Relaxed surfaces of Hf2S3 (C2/m)

Miller indices refer to the conventional cell with roughly a = 6.2 Å, b = 10.7 Å, c = 6.3 Å, beta = 109.2°. A slab's termination, or an adsorbate's site, needn't be the most stable one. Unless it was free, the lattice is the bulk crystal's, which may come from another functional.

A (10-1) slab (16 Hf and 24 S atoms), relaxed in RPBE:
40
Lattice="7.3434 0 0 0 10.8396 0 0 0 22.8082" pbc="T T F"
S 0.064 3.718 7.132
S 0.064 7.121 7.132
S 3.683 3.614 7.415
S 3.683 7.225 7.415
S 0.091 0 7.501
S 3.469 0 7.527
Hf 1.792 1.917 7.81
Hf 1.851 5.42 7.802
Hf 5.453 5.42 7.76
Hf 1.792 8.922 7.81
Hf 7.174 0 10.041
S 5.488 1.862 10.038
S 5.488 8.978 10.038
Hf 3.624 3.564 10.112
Hf 3.624 7.276 10.112
Hf 3.701 0 10.152
S 1.755 5.42 10.192
S 5.47 5.42 10.177
S 1.723 1.81 10.252
S 1.723 9.03 10.252
S 3.456 0 12.631
S 7.17 0 12.616
S 7.202 3.61 12.556
S 7.202 7.23 12.556
Hf 5.302 1.856 12.697
Hf 5.225 5.42 12.656
Hf 5.302 8.984 12.697
S 3.437 3.558 12.77
Hf 1.752 5.42 12.767
S 3.437 7.282 12.77
Hf 3.473 0 15.048
Hf 7.075 0 15.006
Hf 7.133 3.503 14.998
Hf 7.133 7.337 14.998
S 1.491 5.42 15.307
S 5.457 5.42 15.281
S 5.243 1.806 15.393
S 5.243 9.034 15.393
S 1.519 1.702 15.676
S 1.519 9.138 15.676

A (10-1) slab with H added as an adsorbate (1 H, 16 Hf and 24 S atoms), relaxed in RPBE with the first 20 atoms held:
41
Lattice="7.3434 0 0 0 10.8396 0 0 0 22.8082" pbc="T T F"
S 0.064 3.718 5.882
S 0.064 7.121 5.882
S 3.683 3.614 6.165
S 3.683 7.225 6.165
S 0.091 0 6.251
S 3.469 0 6.277
Hf 5.453 5.42 6.51
Hf 1.792 1.917 6.56
Hf 1.851 5.42 6.552
Hf 1.792 8.922 6.56
Hf 7.174 0 8.791
S 5.488 1.862 8.788
S 5.488 8.978 8.788
Hf 3.701 0 8.902
Hf 3.624 3.564 8.862
S 1.755 5.42 8.942
S 5.47 5.42 8.927
Hf 3.624 7.276 8.862
S 1.723 1.81 9.002
S 1.723 9.03 9.002
S 7.209 3.615 11.303
S 7.209 7.225 11.304
S 3.485 0 11.411
S 7.173 0 11.371
Hf 5.302 1.861 11.417
Hf 5.223 5.42 11.396
Hf 5.303 8.978 11.418
S 3.443 3.552 11.518
Hf 1.77 5.42 11.505
S 3.443 7.287 11.518
Hf 7.151 3.546 13.742
Hf 7.151 7.296 13.744
Hf 7.087 0.001 13.767
S 5.442 5.42 14.019
Hf 3.455 0 14.083
S 5.277 1.827 14.122
S 1.52 5.42 14.065
S 5.277 9.014 14.122
S 1.495 1.736 14.396
S 1.495 9.106 14.396
H 3.682 10.838 15.919

A (10-1) slab with H added as an adsorbate (1 H, 16 Hf and 24 S atoms), relaxed in RPBE with the first 20 atoms held:
41
Lattice="7.3434 0 0 0 10.8396 0 0 0 22.8082" pbc="T T F"
S 0.064 3.718 5.882
S 0.064 7.121 5.882
S 3.683 3.614 6.165
S 3.683 7.225 6.165
S 0.091 0 6.251
S 3.469 0 6.277
Hf 5.453 5.42 6.51
Hf 1.792 1.917 6.56
Hf 1.851 5.42 6.552
Hf 1.792 8.922 6.56
Hf 7.174 0 8.791
S 5.488 1.862 8.788
S 5.488 8.978 8.788
Hf 3.701 0 8.902
Hf 3.624 3.564 8.862
S 1.755 5.42 8.942
S 5.47 5.42 8.927
Hf 3.624 7.276 8.862
S 1.723 1.81 9.002
S 1.723 9.03 9.002
S 7.241 3.618 11.306
S 7.241 7.221 11.306
Hf 5.306 1.884 11.401
Hf 5.238 5.42 11.403
Hf 5.306 8.956 11.401
S 3.507 0 11.456
S 7.143 0 11.468
S 3.464 3.549 11.504
Hf 1.846 5.42 11.459
S 3.464 7.291 11.504
Hf 7.243 3.523 13.746
Hf 7.243 7.317 13.746
Hf 6.865 0 13.936
Hf 3.669 0 13.992
S 5.228 2.064 14.006
S 1.599 5.42 14.039
S 5.555 5.42 14.021
S 5.228 8.776 14.006
S 1.455 1.637 14.507
S 1.455 9.203 14.507
H 5.162 0 15.295

A (10-1) slab with Cl added as an adsorbate (1 Cl, 16 Hf and 24 S atoms), relaxed in RPBE with the first 20 atoms held:
41
Lattice="7.3434 0 0 0 10.8396 0 0 0 22.8082" pbc="T T F"
S 0.064 3.718 5.882
S 0.064 7.121 5.882
S 3.683 3.614 6.165
S 3.683 7.225 6.165
S 0.091 0 6.251
S 3.469 0 6.277
Hf 5.453 5.42 6.51
Hf 1.792 1.917 6.56
Hf 1.851 5.42 6.552
Hf 1.792 8.922 6.56
Hf 7.174 0 8.791
S 5.488 1.862 8.788
S 5.488 8.978 8.788
Hf 3.701 0 8.902
Hf 3.624 3.564 8.862
S 1.755 5.42 8.942
S 5.47 5.42 8.927
Hf 3.624 7.276 8.862
S 1.723 1.81 9.002
S 1.723 9.03 9.002
S 7.222 3.624 11.285
S 7.222 7.216 11.285
S 7.175 0 11.359
Hf 5.317 1.88 11.395
Hf 5.228 5.42 11.393
Hf 5.317 8.96 11.395
S 3.514 0 11.471
S 3.451 3.548 11.519
Hf 1.792 5.42 11.495
S 3.451 7.291 11.519
Hf 7.106 0 13.749
Hf 7.169 3.558 13.722
Hf 7.169 7.282 13.722
S 5.455 5.42 14.014
S 5.302 1.834 14.088
S 1.538 5.42 14.063
S 5.302 9.006 14.088
Hf 3.472 0 14.189
S 1.516 1.751 14.319
S 1.516 9.089 14.319
Cl 3.648 0 16.572

A (10-1) slab (16 Hf and 24 S atoms), relaxed in RPBE with the first 20 atoms held:
40
Lattice="7.3434 0 0 0 10.8396 0 0 0 22.8082" pbc="T T F"
S 0.064 3.718 5.882
S 0.064 7.121 5.882
S 3.683 3.614 6.165
S 3.683 7.225 6.165
S 0.091 0 6.251
S 3.469 0 6.277
Hf 5.453 5.42 6.51
Hf 1.792 1.917 6.56
Hf 1.851 5.42 6.552
Hf 1.792 8.922 6.56
Hf 7.174 0 8.791
S 5.488 1.862 8.788
S 5.488 8.978 8.788
Hf 3.701 0 8.902
Hf 3.624 3.564 8.862
S 1.755 5.42 8.942
S 5.47 5.42 8.927
Hf 3.624 7.276 8.862
S 1.723 1.81 9.002
S 1.723 9.03 9.002
S 7.202 3.615 11.305
S 7.202 7.225 11.305
S 3.46 0 11.379
S 7.174 0 11.363
Hf 5.305 1.859 11.444
Hf 5.217 5.42 11.404
Hf 5.305 8.98 11.444
S 3.437 3.554 11.52
Hf 1.761 5.42 11.514
S 3.436 7.286 11.52
Hf 7.136 3.51 13.747
Hf 7.137 7.33 13.747
Hf 3.478 0 13.796
Hf 7.079 0 13.751
S 5.457 5.42 14.032
S 5.248 1.803 14.146
S 1.497 5.42 14.058
S 5.248 9.037 14.146
S 1.519 1.701 14.424
S 1.519 9.139 14.425

A (10-1) slab (20 Hf and 30 S atoms), relaxed in r2SCAN:
50
Lattice="7.236 0 0 0 10.7406 0 0 0 25.2694" pbc="T T F"
S 0.074 3.67 7.152
S 0.074 7.071 7.152
S 3.663 3.588 7.348
S 3.663 7.153 7.348
S 0.097 0 7.539
S 3.454 0 7.499
Hf 5.412 5.37 7.714
Hf 1.797 1.896 7.8
Hf 1.85 5.37 7.769
Hf 1.797 8.844 7.8
Hf 7.192 0 10.049
S 5.442 1.817 10.033
Hf 3.573 3.527 9.987
Hf 3.573 7.214 9.987
S 5.442 8.924 10.033
Hf 3.634 0 10.051
S 1.73 5.37 10.134
S 5.42 5.37 10.124
S 1.737 1.803 10.247
S 1.737 8.938 10.247
S 3.57 0 12.599
Hf 5.337 1.898 12.635
S 3.494 3.567 12.628
S 7.18 3.567 12.642
Hf 1.719 5.37 12.635
Hf 5.337 5.37 12.635
S 3.494 7.173 12.628
S 7.18 7.173 12.642
Hf 5.337 8.843 12.635
S 7.104 0 12.67
S 1.702 1.803 15.023
S 1.702 8.938 15.023
S 1.709 5.37 15.135
S 5.254 5.37 15.146
Hf 3.482 0 15.22
Hf 7.041 0 15.219
S 5.232 1.817 15.237
S 5.232 8.924 15.237
Hf 7.101 3.527 15.283
Hf 7.101 7.214 15.283
Hf 1.641 1.896 17.469
Hf 1.589 5.37 17.5
Hf 1.641 8.844 17.469
Hf 5.263 5.37 17.556
S 3.341 0 17.73
S 7.22 0 17.771
S 7.011 3.588 17.922
S 7.011 7.153 17.922
S 3.365 3.67 18.117
S 3.365 7.071 18.117

A (10-1) slab with S3 beyond the crystal's formula (34 Hf and 54 S atoms), relaxed in r2SCAN:
88
Lattice="7.236 0 0 0 21.4813 0 0 0 27.8135" pbc="T T F"
S 3.14 17.862 7.383
S 3.655 0.14 7.527
S 7.171 21.187 7.474
Hf 2.008 19.993 7.62
S 1.844 12.362 9.739
S 1.851 9.004 9.751
Hf 3.564 17.718 9.772
Hf 7.16 0.104 9.892
Hf 3.637 0.163 10.002
S 1.749 1.874 10.035
S 5.425 1.949 9.985
S 5.446 12.441 9.991
S 1.829 15.921 10.019
S 5.291 15.948 9.979
S 1.806 19.745 10.028
S 5.439 8.907 10.052
S 5.36 19.687 10.057
S 1.84 5.433 10.168
S 5.232 5.419 10.171
Hf 3.574 14.096 10.321
Hf 3.522 3.56 10.42
Hf 3.624 10.688 10.407
Hf 7.203 10.679 10.368
Hf 3.554 7.263 10.459
S 3.511 17.854 12.41
S 7.212 17.915 12.449
S 7.212 14.226 12.526
S 3.586 21.457 12.543
S 7.133 21.456 12.528
Hf 5.375 1.861 12.64
S 7.198 3.564 12.582
S 7.209 7.219 12.621
Hf 1.619 16.069 12.551
Hf 5.44 16.084 12.609
Hf 5.372 19.549 12.645
Hf 1.646 5.38 12.717
Hf 5.416 5.386 12.749
Hf 5.378 8.923 12.734
Hf 5.395 12.534 12.666
S 3.511 14.276 12.731
S 0.014 10.717 12.76
S 3.505 10.725 12.767
S 3.507 3.596 12.854
S 3.498 7.19 12.888
S 1.719 19.662 14.926
S 1.71 1.774 14.959
S 1.713 16.126 15.047
S 1.706 12.576 15.083
Hf 7.058 14.318 15.147
S 5.204 16.134 15.053
Hf 7.075 17.928 15.079
Hf 3.571 21.471 15.096
Hf 7.037 21.465 15.064
S 5.255 1.806 15.232
Hf 7.078 3.509 15.173
Hf 7.081 7.303 15.168
Hf 7.013 10.767 15.204
S 5.244 19.633 15.193
S 1.631 5.395 15.271
S 5.32 5.396 15.285
Hf 3.598 10.783 15.262
S 5.242 12.625 15.287
S 5.241 8.936 15.364
S 1.706 8.998 15.404
Hf 1.695 1.81 17.393
Hf 1.594 16.164 17.406
Hf 5.25 16.172 17.446
Hf 1.664 19.588 17.354
Hf 1.643 12.755 17.492
S 3.378 21.419 17.646
S 7.221 21.433 17.642
S 7.028 3.421 17.828
S 3.469 3.496 17.778
Hf 1.581 5.207 17.811
S 3.411 7.107 17.786
S 7.093 7.165 17.756
S 3.389 10.931 17.795
S 7.162 10.904 17.834
S 7.008 14.41 17.822
S 7.014 17.945 17.761
Hf 5.294 5.266 17.922
Hf 1.654 9.134 18.042
S 3.373 14.49 18.075
S 3.366 17.847 18.063
Hf 3.21 6.859 20.193
S 1.563 5.23 20.287
S 5.282 5.665 20.34
S 2.078 8.99 20.431

A (10-1) slab with S2 beyond the crystal's formula (32 Hf and 50 S atoms), relaxed in r2SCAN:
82
Lattice="10.7406 0 0 0 14.4719 0 0 0 27.7489" pbc="T T F"
S 0 11.145 7.294
Hf 0 10.747 9.464
S 1.713 1.735 9.683
S 9.028 1.735 9.683
S 1.746 8.894 9.675
S 8.994 8.894 9.675
S 1.803 5.36 9.943
S 8.937 5.36 9.943
S 5.37 1.744 9.972
S 5.37 5.56 9.99
S 5.37 8.915 10.037
S 5.37 12.819 10.031
S 1.787 12.679 10.063
S 8.954 12.679 10.063
Hf 0 0.011 10.337
Hf 3.537 0.064 10.285
Hf 7.204 0.064 10.285
Hf 0 3.662 10.282
Hf 0 7.157 10.276
Hf 3.47 7.205 10.292
Hf 7.27 7.205 10.292
S 3.492 3.58 12.442
S 7.248 3.58 12.442
Hf 5.37 9.214 12.532
S 3.489 10.818 12.518
S 7.252 10.818 12.518
Hf 5.37 2.034 12.583
Hf 5.37 5.321 12.581
Hf 1.87 5.387 12.618
Hf 8.87 5.387 12.618
S 0 10.919 12.613
S 0 0.06 12.701
S 3.592 0.07 12.684
S 7.148 0.07 12.684
S 0 3.578 12.664
S 0 7.234 12.656
S 3.603 7.279 12.714
S 7.138 7.279 12.714
Hf 5.37 12.544 12.653
Hf 1.824 12.66 12.745
Hf 8.917 12.66 12.745
S 5.37 1.839 15.048
Hf 3.546 3.711 15.003
Hf 7.194 3.711 15.003
S 1.768 9.092 15.034
S 8.973 9.092 15.034
S 1.778 1.829 15.065
S 8.963 1.829 15.065
Hf 0 3.827 15.096
S 5.37 5.452 15.135
S 5.37 9.137 15.092
Hf 3.5 10.983 15.131
Hf 7.24 10.983 15.131
S 5.37 12.793 15.085
S 1.882 5.553 15.231
S 8.859 5.553 15.231
Hf 0 7.157 15.217
Hf 0 11.05 15.168
Hf 0 14.337 15.166
S 1.878 12.791 15.306
S 8.863 12.791 15.306
Hf 5.37 1.888 17.412
Hf 1.834 1.835 17.464
Hf 8.907 1.835 17.464
Hf 1.9 9.166 17.457
Hf 5.37 9.213 17.473
Hf 8.841 9.166 17.457
Hf 5.37 12.709 17.467
S 0 3.552 17.718
S 3.583 3.692 17.686
S 7.157 3.692 17.686
S 0 7.455 17.712
S 0 0.154 17.777
S 0 10.811 17.759
S 3.567 11.011 17.805
S 7.174 11.011 17.805
S 3.657 0.164 18.066
S 7.083 0.164 18.066
S 3.624 7.477 18.074
S 7.117 7.477 18.074
Hf 5.37 5.624 18.285
S 5.37 5.225 20.455

A (10-1) slab with S3 beyond the crystal's formula (34 Hf and 54 S atoms), relaxed in r2SCAN:
88
Lattice="7.236 0 0 0 21.4813 0 0 0 25.2694" pbc="T T F"
S 0.102 14.499 7.097
S 0.071 17.83 7.195
S 3.116 3.519 7.428
S 3.648 14.378 7.434
S 3.492 10.956 7.542
S 3.687 17.864 7.466
S 0.107 21.424 7.513
S 7.225 10.959 7.575
S 3.665 21.229 7.552
Hf 2.025 1.444 7.797
Hf 1.74 12.602 7.777
Hf 1.846 16.14 7.849
Hf 5.455 16.096 7.8
Hf 1.812 19.486 7.878
Hf 3.551 3.737 9.879
Hf 3.578 10.737 9.933
S 5.367 1.831 10.039
S 1.764 5.468 10.029
S 5.273 5.486 9.991
S 5.371 8.931 10.008
S 1.753 8.96 9.988
Hf 7.178 10.72 9.963
S 5.545 19.511 10.009
S 5.406 12.568 10.087
Hf 3.632 17.962 10.143
Hf 7.032 21.425 10.133
S 1.821 1.684 10.164
S 1.732 12.569 10.224
Hf 3.598 14.363 10.155
S 1.726 16.149 10.205
S 5.483 16.112 10.195
Hf 3.757 21.308 10.183
Hf 3.485 7.279 10.302
S 1.734 19.664 10.293
S 7.174 3.534 12.505
S 3.5 3.593 12.455
S 7.197 7.216 12.5
S 7.189 14.316 12.549
S 3.517 0.004 12.638
Hf 1.596 5.38 12.594
Hf 5.412 5.38 12.631
S 3.565 10.728 12.619
Hf 5.278 12.613 12.614
Hf 5.262 16.101 12.638
Hf 5.317 19.663 12.579
S 7.157 21.478 12.631
Hf 5.358 1.819 12.691
S 3.485 7.165 12.72
Hf 5.396 8.868 12.655
S 7.109 10.754 12.651
Hf 1.843 16.101 12.675
S 3.478 14.265 12.77
S 3.5 17.947 12.764
S 7.174 17.888 12.815
S 1.704 1.817 14.977
S 1.706 8.912 15.046
Hf 7.189 14.203 14.967
Hf 3.642 0.056 15.136
Hf 6.917 0.173 15.087
Hf 7.043 3.519 15.126
S 1.713 5.332 15.064
S 5.191 5.369 15.075
Hf 7.076 7.119 15.115
S 1.617 19.797 15.105
S 5.268 8.913 15.183
S 1.675 16.014 15.24
S 5.307 19.651 15.231
S 5.129 1.97 15.26
Hf 7.096 10.745 15.337
Hf 3.497 10.761 15.306
S 1.685 12.521 15.281
S 5.303 12.55 15.262
S 5.401 15.995 15.279
Hf 7.124 17.744 15.39
Hf 1.626 1.995 17.392
Hf 1.592 5.341 17.421
Hf 5.22 5.385 17.469
Hf 1.698 8.879 17.492
Hf 1.414 20.038 17.473
S 7.01 0.252 17.717
S 3.45 10.522 17.695
S 7.182 10.525 17.728
S 3.331 0.057 17.757
S 6.987 3.617 17.803
S 7.027 7.103 17.835
S 0.323 17.962 17.842
S 3.368 3.651 18.074
S 3.336 6.982 18.172

A (10-1) slab with S3 beyond the crystal's formula (18 Hf and 30 S atoms), relaxed in r2SCAN:
48
Lattice="7.236 0 0 0 10.7406 0 0 0 27.8135" pbc="T T F"
S 7.174 0.355 7.523
S 3.158 3.66 7.484
S 3.663 10.656 7.572
Hf 2.015 1.542 7.669
Hf 3.568 3.722 9.888
Hf 7.169 10.689 9.936
S 1.752 8.924 10.037
S 5.432 8.854 10.033
Hf 3.643 10.63 10.044
S 1.799 1.759 10.092
S 5.377 1.82 10.12
S 1.787 5.458 10.141
S 5.299 5.462 10.09
Hf 3.517 7.252 10.397
S 7.197 3.543 12.522
S 3.557 0.019 12.59
S 7.17 0.026 12.577
S 3.506 3.591 12.551
S 7.2 7.204 12.552
Hf 5.365 1.869 12.73
Hf 1.619 5.366 12.696
Hf 5.406 5.381 12.707
Hf 5.396 8.91 12.692
S 3.504 7.169 12.818
S 1.713 8.942 14.996
Hf 3.598 0.004 15.118
Hf 7.088 3.502 15.084
Hf 7.057 7.201 15.122
Hf 7.047 10.73 15.107
S 5.283 5.344 15.237
S 1.661 5.351 15.223
S 1.712 1.779 15.262
S 5.256 1.827 15.292
S 5.253 8.907 15.261
Hf 1.7 8.859 17.417
S 3.418 3.611 17.722
S 7.077 3.55 17.693
S 7.154 10.649 17.724
S 3.43 10.653 17.673
Hf 1.575 5.481 17.769
S 3.466 7.187 17.777
S 7.021 7.257 17.781
Hf 1.65 1.648 17.926
Hf 5.284 5.422 17.878
Hf 3.203 3.828 20.145
S 1.554 5.455 20.242
S 2.059 1.71 20.329
S 5.279 5.016 20.291

A (10-1) slab (36 Hf and 54 S atoms), relaxed in r2SCAN:
90
Lattice="10.7406 0 0 0 14.4719 0 0 0 25.2694" pbc="T T F"
S 5.368 7.229 6.492
S 3.611 14.453 7.196
S 7.129 14.453 7.197
S 3.521 10.922 7.379
S 7.219 10.921 7.379
S 3.628 3.492 7.474
S 7.11 3.492 7.474
S 0 11.056 7.496
Hf 5.37 9.383 7.647
S -0.001 14.448 7.592
Hf 5.369 5.145 7.729
Hf 5.369 1.615 7.817
Hf 1.866 12.735 7.827
Hf 5.37 12.7 7.752
Hf 8.873 12.735 7.827
S 1.657 5.467 9.712
S 9.082 5.467 9.712
S 1.839 1.824 10.045
S 8.9 1.824 10.045
S 1.848 8.958 9.961
S 5.37 9.049 10.01
S 8.892 8.958 9.961
Hf 3.467 10.828 10.028
Hf 7.272 10.829 10.028
Hf 3.361 3.743 10.111
Hf 7.379 3.743 10.11
S 5.37 5.479 10.09
Hf 0 10.721 10.086
S 5.37 12.687 10.122
Hf 0 0.209 10.151
S 5.37 1.94 10.207
S 1.755 12.718 10.24
S 8.985 12.718 10.24
Hf -0.001 3.594 10.275
Hf 0 7.344 10.262
Hf 5.371 9.235 12.416
S 3.54 0.052 12.626
S 7.2 0.052 12.626
S 0 3.788 12.628
Hf 5.37 5.517 12.635
S 0 7.245 12.641
S 3.589 7.297 12.597
S 7.152 7.297 12.597
Hf 1.849 9.091 12.599
Hf 8.892 9.091 12.6
S 0 10.903 12.566
S 3.54 10.982 12.643
S 7.2 10.982 12.643
Hf 5.37 12.753 12.635
S 0 0.131 12.703
Hf 1.849 1.943 12.67
Hf 8.892 1.943 12.67
S 3.589 3.737 12.673
S 7.151 3.737 12.672
Hf 5.37 1.799 12.853
Hf 0 3.69 15.007
Hf 0.001 7.44 14.994
S 1.756 12.787 15.029
S 8.986 12.787 15.029
S 5.371 9.094 15.063
Hf 0 10.825 15.119
S 5.371 12.819 15.147
Hf 3.469 0.205 15.242
Hf 7.273 0.205 15.242
Hf 0 0.312 15.183
S 5.371 5.555 15.18
Hf 3.362 7.291 15.159
Hf 7.38 7.29 15.159
S 1.84 9.21 15.224
S 8.901 9.21 15.224
S 5.371 1.985 15.259
S 1.848 2.076 15.309
S 8.893 2.076 15.309
S 1.658 5.566 15.557
S 9.083 5.566 15.557
Hf 1.867 12.77 17.443
Hf 8.875 12.77 17.443
Hf 5.372 5.889 17.541
Hf 5.371 9.419 17.452
Hf 5.371 12.806 17.517
Hf 5.371 1.65 17.622
S 0.001 11.058 17.678
S 3.63 7.541 17.795
S 7.113 7.542 17.795
S 0 14.45 17.774
S 3.522 0.112 17.891
S 7.22 0.112 17.891
S 3.612 11.052 18.073
S 7.13 11.053 18.073
S 5.372 3.804 18.777

A (13-1) slab (16 Hf and 24 S atoms), relaxed in r2SCAN:
40
Lattice="7.236 0 0 -1.8988 9.3322 0 0 0 26.7911" pbc="T T F"
S 4.944 3.513 7.456
S 5.351 7.287 7.553
S 1.68 9.226 7.595
Hf 3.855 1.984 8.948
Hf 3.55 8.242 9.119
Hf 5.295 5.258 9.179
Hf -0.126 8.223 9.172
S 1.834 1.118 10.334
S -0.046 4.219 10.305
S 1.777 7.122 10.381
S 5.491 1.023 10.488
S 3.497 4.077 10.452
S 5.176 7.376 10.733
Hf -0.099 6.357 11.843
Hf 5.47 3.236 11.947
Hf 1.659 9.19 11.937
Hf 1.516 3.221 11.972
S 3.54 2.111 13.271
S -0.062 2.007 13.389
S 1.676 5.234 13.394
S 5.321 5.23 13.398
S -0.177 8.456 13.402
S 3.456 8.352 13.52
Hf 1.526 7.227 14.844
Hf 5.48 7.243 14.819
Hf 5.337 1.274 14.854
Hf -0.14 4.107 14.948
S 1.821 3.088 16.058
S 3.405 0.109 16.303
S 3.5 6.387 16.339
S 5.22 3.342 16.41
S 7.061 0.014 16.457
S -0.194 6.245 16.486
Hf -0.114 2.241 17.619
Hf 1.702 5.205 17.612
Hf 3.447 2.221 17.672
Hf 3.142 8.48 17.843
S 5.316 1.238 19.196
S 1.646 3.177 19.238
S 2.053 6.951 19.335

A (15-1) slab (24 Hf and 36 S atoms), relaxed in r2SCAN:
60
Lattice="7.236 0 0 1.6593 13.8073 0 0 0 28.2582" pbc="T T F"
S 3.579 0.836 7.61
S 1.626 12.848 8.012
S 1.182 9.119 8.631
Hf 3.531 3.015 8.932
S 3.541 5.489 9.295
Hf 1.78 0.295 9.367
Hf 5.367 0.292 9.356
S 7.16 5.679 9.48
Hf 1.592 11.126 9.974
S 1.497 2.527 10.229
S 5.595 2.556 10.201
Hf 7.4 7.913 10.461
S 5.26 13.263 10.875
Hf 1.83 4.813 11.04
Hf 5.255 4.845 11.058
S 8.772 13.457 11.1
S 3.521 10.363 11.267
S 7.048 10.281 11.495
Hf 3.567 1.947 11.707
S 5.424 7.32 12.026
S 1.801 7.262 12.13
Hf 3.418 12.653 12.537
S 3.494 4.299 12.846
S 7.139 4.254 12.779
Hf 5.06 9.728 13.116
Hf 1.814 9.772 13.089
S 1.761 1.285 13.467
S 5.326 1.196 13.575
Hf 7.155 6.573 13.897
S 5.33 11.976 14.1
S 1.547 11.971 14.158
Hf 5.299 3.567 14.362
S 7.128 8.944 14.683
S 3.456 8.854 14.791
Hf 0.157 0.412 15.142
Hf 3.403 0.367 15.169
S 1.723 5.841 15.412
S 5.314 5.885 15.48
Hf 3.459 11.294 15.721
S 3.416 2.877 16.128
S 7.03 2.819 16.232
Hf 1.65 8.192 16.551
S 7.065 13.666 16.763
S 3.355 13.584 16.991
Hf 3.388 5.327 17.218
Hf 7.198 5.295 17.2
S 5.341 10.49 17.158
S 1.617 10.684 17.384
Hf 5.054 2.227 17.798
S 3.72 7.613 18.029
S 6.858 7.583 18.057
Hf 5.285 12.821 18.284
S 5.294 4.461 18.778
Hf 3.437 9.845 18.891
Hf 7.086 9.847 18.903
S 1.677 4.651 18.964
Hf 1.687 7.125 19.326
S 4.035 1.021 19.627
S 5.251 11.099 20.246
S 1.638 9.304 20.648

A (001) slab (12 Hf and 18 S atoms), relaxed in r2SCAN with the first 14 atoms held:
30
Lattice="6.2087 0 0 3.1044 5.3703 0 0 0 31.3688" pbc="T T F"
S 2.082 0 11.927
S 5.17 1.806 12.009
S 2.065 3.565 12.009
Hf 0.011 0 13.43
S 4.149 0 14.933
S 1.062 1.806 14.851
S 4.166 3.565 14.851
Hf 2.085 0 16.395
Hf 5.189 1.882 16.395
Hf 2.085 3.489 16.395
S 0.02 0 17.857
S 3.108 1.806 17.939
S 6.212 3.565 17.939
Hf 4.158 0 19.36
Hf 2.092 0 8.078
S 3.211 1.913 8.87
S 6.316 3.457 8.87
S 6.105 0 8.975
Hf 4.077 0 10.429
Hf 1.081 1.847 10.438
Hf 4.185 3.523 10.438
S 2.095 0 20.86
S 5.215 1.797 20.857
S 2.111 3.573 20.857
Hf 0.047 0 22.406
Hf 3.135 1.803 22.411
Hf 6.24 3.567 22.411
S 4.175 0 23.828
S 1.073 1.79 23.861
S 4.177 3.581 23.861
